Relaxed structures: NiSi2 on Si(110), with segregated Al

The contact is strained to fit the semiconductor's face, in one or more orientations, and the learned potential PET-MAD chose the terminations. DFT then relaxed each cell, with the semiconductor's middle held.

A periodic cell with two interfaces (Al2Ni14Si78), relaxed in r2SCAN:
94
Lattice="3.8464 5.4397 0 -3.8464 5.4397 0 -3.8796 -0.0466 38.3343" pbc="T T T"
Si -1.923 2.72 0
Si 1.923 2.72 0
Si 0 4.08 0
Si 0 9.519 0
Si -3.846 5.44 1.923
Si 0 5.44 1.923
Si -1.923 6.8 1.923
Si 1.923 6.8 1.923
Si -1.923 2.72 3.846
Si 0 4.08 3.846
Si -1.923 8.159 3.846
Si 0 9.519 3.846
Si -3.852 5.43 5.777
Si -0.001 5.43 5.777
Si -1.927 6.792 5.764
Si 1.92 6.796 5.769
Si -1.929 2.71 7.689
Si -0.004 4.068 7.704
Si -1.929 8.148 7.682
Si -0.008 9.508 7.704
Si -3.87 5.412 9.634
Si 0.007 5.412 9.634
Si -1.932 6.744 9.567
Si 1.915 6.781 9.596
Si -1.933 2.696 11.54
Si -1.933 8.109 11.47
Si -3.851 4.136 11.624
Si -0.016 4.136 11.624
Si -1.937 1.338 13.477
Si -1.937 6.821 13.489
Ni -3.824 5.444 13.592
Ni -0.05 5.443 13.592
Al -1.937 9.594 13.567
Si -1.937 4.21 13.651
Ni -1.937 2.724 15.429
Si -3.87 4.071 15.447
Si -0.004 4.071 15.447
Si -3.863 6.841 15.373
Si -0.012 6.84 15.373
Ni -1.937 8.143 15.466
Si -1.939 1.344 17.3
Si -1.939 4.134 17.29
Ni -3.866 5.467 17.322
Ni -0.012 5.467 17.322
Si -1.938 6.772 17.315
Si -1.939 9.568 17.295
Ni -1.94 2.762 19.175
Si -3.869 4.062 19.174
Si -0.01 4.062 19.174
Si -3.864 6.862 19.176
Si -0.015 6.862 19.176
Ni -1.94 8.19 19.175
Si -1.94 1.338 21.048
Ni -3.867 5.462 21.028
Ni -0.013 5.462 21.028
Si -1.94 6.767 21.033
Si -1.94 4.129 21.061
Si -1.94 9.563 21.056
Ni -1.941 2.714 22.919
Si -3.874 4.06 22.898
Si -0.008 4.06 22.899
Ni -1.941 8.133 22.88
Si -3.867 6.831 22.974
Si -0.015 6.831 22.974
Si -1.941 4.198 24.694
Ni -3.829 5.429 24.753
Ni -0.054 5.429 24.753
Al -1.941 9.58 24.779
Si -1.941 1.323 24.865
Si -1.941 6.806 24.853
Si -3.86 4.112 26.716
Si -0.027 4.113 26.716
Si -1.944 2.673 26.803
Si -1.944 8.087 26.871
Si -3.885 5.383 28.706
Si -0.008 5.384 28.706
Si -5.792 6.751 28.741
Si -1.946 6.716 28.769
Si -3.874 4.031 30.631
Si -3.871 9.47 30.631
Si -1.949 2.673 30.65
Si -1.949 8.112 30.657
Si -3.877 5.387 32.559
Si -0.028 5.387 32.558
Si -1.953 6.749 32.571
Si -5.799 6.752 32.567
Si -1.956 2.673 34.488
Si -3.88 4.033 34.488
Si -1.956 8.113 34.488
Si -3.88 9.473 34.488
Si -3.88 5.393 36.411
Si -0.033 5.393 36.411
Si -5.803 6.753 36.411
Si -1.956 6.753 36.411

A periodic cell with two interfaces (Al2Ni21Si118), relaxed in r2SCAN:
141
Lattice="3.8464 5.4397 0 -7.6929 5.4397 0 -3.8613 -0.0267 38.3821" pbc="T T T"
Si -1.923 2.72 0
Si 1.923 2.72 0
Si -3.846 4.08 0
Si 0 4.08 0
Si -1.923 8.159 0
Si -3.846 9.519 0
Si -1.923 1.36 1.923
Si -7.693 5.44 1.923
Si -3.846 5.44 1.923
Si 0 5.44 1.923
Si -5.77 6.8 1.923
Si -1.923 6.8 1.923
Si -1.923 2.72 3.846
Si -3.846 4.08 3.846
Si 0 4.08 3.846
Si -5.77 8.159 3.846
Si -1.923 8.16 3.846
Si -3.846 9.519 3.846
Si -1.926 1.348 5.764
Si -7.692 5.432 5.778
Si -3.848 5.447 5.761
Si -0.006 5.427 5.783
Si -5.774 6.805 5.779
Si -1.919 6.801 5.773
Si -1.939 2.702 7.682
Si -3.837 4.084 7.673
Si -0.02 4.065 7.717
Si -5.779 8.163 7.711
Si -1.908 8.16 7.7
Si -3.841 9.507 7.705
Si -1.948 1.308 9.572
Si -7.709 5.451 9.605
Si -3.835 5.48 9.559
Si -5.761 6.788 9.619
Si -1.9 6.812 9.634
Si -0.02 5.399 9.663
Si -2.023 2.569 11.527
Si -3.731 4.234 11.513
Si -1.878 8.273 11.487
Si -0.053 3.968 11.559
Si -5.78 8.087 11.584
Si -3.822 9.585 11.555
Si -7.882 5.667 13.438
Si -5.396 6.545 13.453
Ni -2.068 1.588 13.618
Al -4.089 2.858 13.599
Si 1.06 4.836 13.589
Ni -3.481 5.203 13.603
Si -2.833 7.405 13.582
Ni -4.746 8.825 13.608
Si -1.578 3.873 13.698
Si -4.755 4.701 15.448
Ni -6.643 6.098 15.441
Si 0.399 6.557 15.447
Si -6.05 8.348 15.405
Si -3.423 9.299 15.398
Si -0.843 2.051 15.467
Ni -0.234 4.324 15.506
Si -2.181 5.666 15.467
Ni -1.568 7.884 15.528
Si -4.077 2.933 17.33
Si -1.552 3.832 17.333
Si 1.074 4.777 17.33
Si -7.969 5.64 17.306
Si -5.339 6.557 17.307
Si -2.867 7.427 17.343
Ni -4.743 8.823 17.303
Ni -2.16 1.59 17.356
Ni -3.464 5.17 17.365
Si -3.48 1.117 19.2
Si -0.843 2.047 19.2
Ni -5.394 2.46 19.201
Si -7.28 3.842 19.201
Ni -0.231 4.305 19.201
Si -4.783 4.711 19.201
Si -2.144 5.65 19.201
Ni -6.655 6.102 19.201
Si -6.047 8.36 19.2
Ni -2.159 1.588 21.044
Ni -3.463 5.168 21.037
Si -4.076 2.931 21.07
Si -1.552 3.83 21.067
Si 1.075 4.776 21.07
Si -7.969 5.637 21.094
Si -5.338 6.556 21.093
Si -2.867 7.425 21.057
Ni -4.743 8.821 21.097
Si -3.447 1.112 22.948
Ni -5.413 2.441 22.869
Ni -0.233 4.321 22.891
Si -4.754 4.697 22.949
Si -2.178 5.662 22.93
Si -8.534 7.487 22.929
Si -7.267 3.856 22.998
Ni -6.642 6.095 22.957
Si -6.05 8.344 22.991
Si -1.576 3.867 24.697
Ni -2.068 1.581 24.774
Al -4.087 2.852 24.794
Ni -3.479 5.196 24.792
Si -2.832 7.399 24.812
Ni -4.743 8.819 24.786
Si -6.63 10.27 24.805
Si -5.392 6.539 24.939
Si -7.882 5.66 24.956
Si -0.053 3.954 26.831
Si -7.667 4.134 26.836
Si -5.779 8.075 26.807
Si -2.023 2.558 26.865
Si -5.724 2.823 26.904
Si -3.729 4.222 26.879
Si -0.023 5.384 28.726
Si -7.713 5.436 28.785
Si -3.839 5.466 28.832
Si -9.645 6.731 28.815
Si -5.765 6.773 28.769
Si -1.903 6.796 28.753
Si -5.761 2.702 30.686
Si -1.945 2.684 30.704
Si -7.693 4.048 30.681
Si -3.844 4.065 30.713
Si -5.785 8.145 30.676
Si -7.719 9.485 30.669
Si -7.701 5.409 32.607
Si -3.858 5.425 32.624
Si -0.015 5.405 32.602
Si -9.629 6.765 32.619
Si -5.784 6.782 32.603
Si -1.928 6.778 32.61
Si -5.785 2.693 34.536
Si -1.938 2.693 34.536
Si -7.708 4.053 34.536
Si -3.861 4.053 34.536
Si -5.785 8.133 34.536
Si -7.708 9.493 34.536
Si -7.708 5.413 36.459
Si -3.861 5.413 36.459
Si -0.015 5.413 36.459
Si -9.631 6.773 36.459
Si -5.785 6.773 36.459
Si -1.938 6.773 36.459

A periodic cell with two interfaces (Al4Ni36Si160), relaxed in r2SCAN:
200
Lattice="0 5.4397 0 -15.3857 0 0 -6.4186 2.7073 39.6088" pbc="T T T"
Si -13.462 2.72 0
Si -9.616 2.72 0
Si -5.77 2.72 0
Si -1.923 2.72 0
Si -11.539 4.08 0
Si -7.693 4.08 0
Si -3.846 4.08 0
Si 0 4.08 0
Si -13.462 1.36 1.923
Si -9.616 1.36 1.923
Si -5.77 1.36 1.923
Si -1.923 1.36 1.923
Si -15.386 5.44 1.923
Si -11.539 5.44 1.923
Si -7.693 5.44 1.923
Si -3.846 5.44 1.923
Si -13.462 2.72 3.846
Si -9.616 2.72 3.846
Si -5.77 2.72 3.846
Si -1.923 2.72 3.846
Si -15.386 4.08 3.846
Si -11.539 4.08 3.846
Si -7.693 4.08 3.846
Si -3.846 4.08 3.846
Si -13.485 1.333 5.771
Si -9.612 1.349 5.755
Si -5.762 1.364 5.754
Si -1.912 1.381 5.794
Si -15.398 5.412 5.792
Si -11.545 5.431 5.763
Si -7.697 5.454 5.751
Si -3.824 5.461 5.774
Si -5.77 2.836 7.583
Si -11.542 3.956 7.598
Si -13.479 2.655 7.719
Si -9.588 2.687 7.684
Si -15.382 4.062 7.743
Si -7.708 4.128 7.683
Si -3.828 4.129 7.719
Si -1.933 2.722 7.751
Si -9.654 1.243 9.545
Si -5.76 1.547 9.478
Si -11.509 5.241 9.498
Si -13.387 1.216 9.602
Si -7.618 5.519 9.588
Si -3.918 5.565 9.599
Si -1.919 1.391 9.723
Si -15.393 5.415 9.689
Si -10.213 2.142 11.629
Si -5.657 2.567 11.601
Si -11.474 4.232 11.641
Si -7.264 4.455 11.65
Si -12.676 2.095 11.669
Si -4.772 4.823 11.685
Si -17.164 2.542 11.791
Si -15.541 4.304 11.752
Ni -9.019 3.524 12.93
Ni -13.642 3.656 12.928
Ni -3.684 3.35 12.973
Ni -16.585 6.051 12.997
Ni -11.401 6.09 13.015
Ni -6.103 6.206 12.952
Al -15.179 2.133 14.055
Si -7.545 2.115 14.198
Si -15.175 4.822 14.239
Al -7.545 4.859 14.239
Si -2.387 2.028 14.293
Si -12.635 2.111 14.322
Si -10.1 2.08 14.297
Si -4.924 4.798 14.318
Si -2.419 4.751 14.313
Si -4.939 2.061 14.353
Si -10.095 4.84 14.41
Si -12.604 4.851 14.461
Ni -16.488 3.446 15.673
Ni -6.235 3.422 15.692
Ni -13.918 6.193 15.725
Ni -11.354 3.428 15.78
Ni -3.672 6.147 15.757
Ni -8.842 6.235 15.754
Si -17.757 2.076 17.039
Si -15.216 2.094 17.021
Si -7.519 2.106 17.046
Si -4.957 2.082 17.044
Si -17.755 4.802 17.039
Si -15.214 4.811 17.028
Si -7.518 4.822 17.009
Si -4.967 4.786 17.043
Si -12.659 2.093 17.088
Si -10.085 2.106 17.119
Si -12.661 4.812 17.08
Si -10.077 4.828 17.076
Ni -3.662 3.447 18.41
Ni -13.943 3.455 18.439
Ni -8.787 3.484 18.447
Ni -16.48 6.163 18.441
Ni -6.237 6.159 18.421
Ni -11.383 6.158 18.457
Si -17.771 2.09 19.784
Si -15.209 2.08 19.801
Si -12.656 2.096 19.815
Si -10.083 2.106 19.792
Si -7.518 2.089 19.773
Si -4.948 2.087 19.772
Si -17.771 4.809 19.79
Si -15.21 4.809 19.811
Si -12.656 4.796 19.818
Si -10.085 4.812 19.826
Si -7.519 4.83 19.799
Si -4.946 4.813 19.784
Ni -6.237 3.44 21.139
Ni -3.657 6.187 21.141
Ni -16.5 3.44 21.158
Ni -11.36 3.442 21.166
Ni -13.922 6.162 21.185
Ni -8.809 6.196 21.161
Si -15.226 2.067 22.539
Si -7.525 2.103 22.521
Si -4.942 2.102 22.519
Si -17.775 4.82 22.544
Si -15.218 4.795 22.543
Si -7.522 4.816 22.503
Si -4.949 4.826 22.483
Si -17.776 2.099 22.573
Si -12.629 2.077 22.562
Si -10.086 2.097 22.579
Si -12.632 4.798 22.564
Si -10.088 4.823 22.573
Ni -13.935 3.426 23.834
Ni -19.093 3.509 23.845
Ni -6.221 6.148 23.819
Ni -8.786 3.485 23.874
Ni -16.49 6.143 23.892
Ni -11.357 6.165 23.931
Si -7.471 2.134 25.133
Si -4.961 2.121 25.192
Si -15.193 4.784 25.241
Si -12.677 2.035 25.282
Si -15.18 2.073 25.277
Si -12.644 4.745 25.304
Si -7.504 4.838 25.28
Si -4.967 4.797 25.299
Al -17.795 2.135 25.358
Si -10.046 2.106 25.361
Si -17.797 4.834 25.393
Al -10.049 4.859 25.557
Ni -11.458 3.33 26.604
Ni -6.271 3.372 26.584
Ni -16.354 3.488 26.646
Ni -13.937 6.069 26.628
Ni -19.269 6.238 26.668
Ni -8.506 6.385 26.674
Si -12.029 5.266 27.811
Si -15.024 2.104 27.914
Si -7.544 4.819 27.933
Si -10.406 7.027 27.852
Si -17.516 7.181 27.949
Si -5.083 4.863 27.974
Si -15.913 5.287 28.001
Si -6.343 6.955 27.959
Si -10.264 2.694 29.917
Si -12.175 4.111 29.88
Si -17.874 2.796 30.016
Si -14.174 2.844 30.004
Si -8.257 3.935 30
Si -6.379 2.52 30.105
Si -19.91 3.961 30.058
Si -16.016 4.265 30.126
Si -19.846 5.401 31.923
Si -12.191 5.437 31.855
Si -8.351 5.37 31.887
Si -17.965 6.842 31.922
Si -14.086 6.845 31.886
Si -10.254 6.778 31.863
Si -16.027 5.549 32.024
Si -6.414 6.671 32.005
Si -14.084 2.732 33.834
Si -10.272 2.683 33.817
Si -6.42 2.702 33.845
Si -8.359 4.045 33.835
Si -12.171 4.093 33.813
Si -17.958 2.725 33.857
Si -19.873 4.06 33.851
Si -16.023 4.075 33.853
Si -19.881 5.427 35.762
Si -16.035 5.427 35.762
Si -12.188 5.427 35.762
Si -8.342 5.427 35.762
Si -17.958 6.787 35.762
Si -14.112 6.787 35.762
Si -10.265 6.787 35.762
Si -6.419 6.787 35.762
Si -17.958 2.707 37.686
Si -14.112 2.707 37.686
Si -10.265 2.707 37.686
Si -6.419 2.707 37.686
Si -19.881 4.067 37.686
Si -16.035 4.067 37.686
Si -12.188 4.067 37.686
Si -8.342 4.067 37.686
